Relaxed point defects in Mg3N2 (Ia-3)

Each is one defect in a periodic cell, named by the atoms that it adds and removes. Nearby atoms may have rearranged, and its site needn't be the most stable one. Unless it was free, the lattice is the bulk crystal's, which may come from another functional.

One N vacancy (Mg48N31, net moment 1 μB), relaxed in r2SCAN+rVV10:
79
Lattice="0 0 -9.9157 0 9.9157 0 9.9157 0 0" pbc="T T T"
N 7.434 0.309 -9.913
N 2.471 4.641 -9.908
N 4.95 2.487 -9.599
N 0.003 7.434 -9.606
Mg 3.459 1.122 -8.875
Mg 1.04 3.459 -8.793
Mg 6.495 3.797 -8.811
Mg 1.518 6.13 -8.805
Mg 6.075 6.476 -8.753
Mg 3.854 8.379 -8.755
Mg 8.399 8.744 -8.812
Mg 8.835 1.506 -8.746
Mg 6.13 1.11 -8.398
Mg 3.836 3.918 -8.417
Mg 8.753 6.06 -8.405
Mg 1.17 8.835 -8.41
N 4.641 0.008 -7.445
N 7.437 2.479 -7.437
N 0.317 4.95 -7.429
N 5.304 4.989 -7.449
N 2.479 7.437 -7.437
N 7.437 7.437 -7.437
N 9.57 9.885 -7.425
Mg 1.122 1.04 -6.457
Mg 8.743 3.847 -6.476
Mg 3.788 6.039 -6.464
Mg 6.121 8.813 -6.468
Mg 8.379 1.161 -6.062
Mg 3.918 1.499 -6.08
Mg 6.039 3.452 -6.127
Mg 6.475 6.129 -6.062
Mg 1.104 6.495 -6.119
Mg 8.799 8.397 -6.121
Mg 3.44 8.743 -6.068
Mg 1.499 3.836 -5.998
N 0.008 2.471 -5.275
N 4.955 7.439 -5.267
N 2.487 0.317 -4.966
N 7.439 4.648 -4.961
N 7.426 9.607 -4.953
N 2.467 5.304 -4.927
N 4.989 2.467 -4.612
N 9.911 7.448 -4.649
Mg 3.452 3.788 -3.877
Mg 8.404 6.127 -3.86
Mg 1.51 8.753 -3.855
Mg 6.476 1.163 -3.841
Mg 1.11 1.518 -3.785
Mg 8.813 3.448 -3.795
Mg 3.854 6.475 -3.787
Mg 6.055 8.404 -3.789
Mg 3.797 1.104 -3.421
Mg 6.129 3.854 -3.441
Mg 1.163 6.075 -3.439
Mg 8.746 8.818 -3.446
N 0.309 0.003 -2.482
N 2.479 2.479 -2.479
N 7.437 2.479 -2.479
N 4.648 4.955 -2.476
N 9.607 4.963 -2.49
N 2.479 7.437 -2.479
N 7.437 7.437 -2.479
N 5.267 9.911 -2.468
Mg 8.744 1.104 -1.517
Mg 1.161 3.854 -1.537
Mg 6.127 6.055 -1.512
Mg 3.795 8.799 -1.518
Mg 6.06 1.51 -1.163
Mg 3.847 3.44 -1.172
Mg 8.818 6.47 -1.169
Mg 1.104 8.399 -1.171
Mg 1.506 1.17 -1.081
Mg 8.397 3.795 -1.117
Mg 3.448 6.121 -1.103
Mg 6.47 8.746 -1.097
N 9.885 2.491 -0.346
N 4.963 7.426 -0.309
N 7.448 5.267 -0.005
N 2.491 9.57 -0.031
